Relaxed structures: P42/mnm CrO2(100) on Pm-3m LaMg(100)

6 cells of CrO2(100) on 5 of LaMg(100), with [010] along [012]; the film is strained by +1.4% and +0.6% in the plane and −1.1% along its normal. The learned potential PET-MAD placed the film on the substrate, for up to three pairs of terminations. DFT then relaxed up to 6 Å on each side of the interface, with the rest of the substrate held and the rest of the film rigid, and the same atoms of each slab alone.

The strained slab of P42/mnm CrO2(100) alone (36 Cr and 72 O atoms), relaxed in r2SCAN+rVV10:
108
Lattice="3.9634 7.9269 0 -7.9269 3.9634 0 0 0 25.92" pbc="T T F"
O 1.087 2.564 6.638
O -1.556 3.885 6.637
O -4.198 5.206 6.638
O 3.068 6.527 6.637
O 0.426 7.849 6.638
O -2.216 9.17 6.637
Cr -0.006 3.684 7.563
Cr -2.648 5.006 7.563
Cr -5.29 6.327 7.563
Cr 1.976 7.648 7.563
Cr -0.666 8.969 7.563
Cr -3.308 10.29 7.563
O 1.809 3.998 8.295
O -0.833 5.319 8.295
O -3.476 6.64 8.295
O 3.791 7.961 8.295
O 1.148 9.282 8.295
O -1.494 10.604 8.295
O -0.542 2.605 8.847
O -3.184 3.926 8.847
O -5.827 5.247 8.847
O 1.44 6.568 8.847
O -1.203 7.889 8.847
O -3.845 9.211 8.847
Cr 0.368 1.12 9.72
Cr -2.274 2.442 9.72
Cr -4.917 3.763 9.72
Cr 2.35 5.084 9.72
Cr -0.292 6.405 9.72
Cr -2.935 7.726 9.72
O -1.342 1.003 10.534
O -3.984 2.324 10.534
O -6.626 3.646 10.534
O 0.64 4.967 10.534
O -2.002 6.288 10.534
O -4.644 7.609 10.534
O 0.972 2.327 11.025
O -1.671 3.648 11.025
O -4.313 4.969 11.025
O 2.953 6.29 11.025
O 0.311 7.612 11.025
O -2.331 8.933 11.025
Cr 0.037 3.759 11.887
Cr -2.605 5.08 11.887
Cr -5.247 6.401 11.887
Cr 2.019 7.723 11.887
Cr -0.623 9.044 11.887
Cr -3.266 10.365 11.887
O 1.75 3.883 12.731
O -0.892 5.204 12.731
O -3.535 6.526 12.731
O 3.732 7.847 12.731
O 1.089 9.168 12.731
O -1.553 10.489 12.731
O -0.562 2.562 13.189
O -3.204 3.883 13.189
O -5.847 5.204 13.189
O 1.419 6.526 13.189
O -1.223 7.847 13.189
O -3.865 9.168 13.189
Cr 0.368 1.119 14.05
Cr -2.275 2.44 14.05
Cr -4.917 3.761 14.05
Cr 2.35 5.083 14.05
Cr -0.293 6.404 14.05
Cr -2.935 7.725 14.05
O -1.345 0.997 14.91
O -3.987 2.319 14.91
O -6.629 3.64 14.91
O 0.637 4.961 14.91
O -2.005 6.282 14.91
O -4.647 7.603 14.91
O 0.968 2.319 15.369
O -1.675 3.64 15.369
O -4.317 4.961 15.369
O 2.949 6.282 15.369
O 0.307 7.603 15.369
O -2.335 8.924 15.369
Cr 0.038 3.761 16.229
Cr -2.605 5.083 16.229
Cr -5.247 6.404 16.229
Cr 2.019 7.725 16.229
Cr -0.623 9.046 16.229
Cr -3.265 10.367 16.229
O 1.75 3.883 17.09
O -0.892 5.204 17.09
O -3.535 6.526 17.09
O 3.732 7.847 17.09
O 1.089 9.168 17.09
O -1.553 10.489 17.09
O -0.562 2.562 17.549
O -3.204 3.883 17.549
O -5.847 5.204 17.549
O 1.419 6.526 17.549
O -1.223 7.847 17.549
O -3.865 9.168 17.549
Cr 0.368 1.119 18.409
Cr -2.275 2.44 18.409
Cr -4.917 3.761 18.409
Cr 2.35 5.083 18.409
Cr -0.293 6.404 18.409
Cr -2.935 7.725 18.409
O -1.345 0.997 19.269
O -3.987 2.319 19.269
O -6.629 3.64 19.269
O 0.637 4.961 19.269
O -2.005 6.282 19.269
O -4.647 7.603 19.269
